Crystal record: TiAgGe2 (P4/nmm)

TiAgGe2 was built from HfAgGe2 (P4/nmm; itself a constructed crystal) by replacing Hf by Ti.

The geometry is from r2SCAN (500 eV cutoff) under symmetry constraints. Values from the hybrid HSE06, PBEsol and the machine-learned potential PET-MAD-S 1.6 follow a separate relaxation.

Computing times, on virtual CPUs of a shared AMD EPYC server
Method | k-points | One run
r2SCAN | 10×10×4 | 41 s on 1 CPU
PBEsol | 10×10×4 | 35 s on 1 CPU
HSE06 | 8×8×3 | 36 s on 4 CPUs
HSE03 | 8×8×3 | 38 s on 4 CPUs
PET-MAD-S 1.6 | n/a | under 1 s on 1 CPU
PBEsol+DMFT (w2dynamics) | 10×10×4 | not given
One run is the wall time to compute the 8-atom cell from scratch, at fixed geometry with those k-points, plus any analysis of its bands, orbitals and charges, which differs between methods. DMFT's k-points and times are for primitive cells, which can have fewer atoms, and one run covers its bands and all the iterations of its loop.

HSE06 tends to make a metal's bands too wide and its moments too large, so a GGA is often nearer to measurement. The density of states is a broadened average over interpolated bands, and can be 20% or more from the value at the Fermi level itself.

The crystal is tetragonal (P4/nmm). Its primitive cell in POSCAR format:
TiAgGe2
1.0
3.7681 0 0
0 3.7681 0
0 0 9.3273
Ge Ag Ti
4 2 2
Direct
0 0 0.5
0.5 0.5 0.5
0.5 0 0.7852
0 0.5 0.2148
0 0 0
0.5 0.5 0
0.5 0 0.2813
0 0.5 0.7187

At 0 K, PBEsol finds no imaginary vibration at the zone centre.

Property | r2SCAN | HSE06 | PBEsol | PET-MAD-S 1.6
Formation energy (eV/atom) | −0.196 | −0.204 | −0.297 | −0.197
Volume per atom (Å³) | 16.55 | 16.47 | 16.13 | 16.59
Bulk modulus (GPa) | 115 | 117 | 121 | 106
Density of states at E_F (states/eV per atom) | 0.47 | 0.44 | 0.48 | n/a
Shear modulus (GPa) | 57 | 60 | 60 | 35
Debye temperature from elasticity (K) | 358 | 366 | 367 | 282
Highest phonon at Γ (cm⁻¹) | n/a | 244 | 239 | 257

It has no band gap in r2SCAN, and the states at the Fermi level are mainly Ti d and Ge p. It has none in HSE06 or HSE03 either. Dynamical mean-field theory (PBEsol+DMFT in w2dynamics; U = 3.7 eV and J = 0.57 eV on Ti d) describes the paramagnet at 600 K. Such results depend on U and J. The paramagnet is a Fermi liquid. It has a mass enhancement of 1.1 and no large unscreened d moment.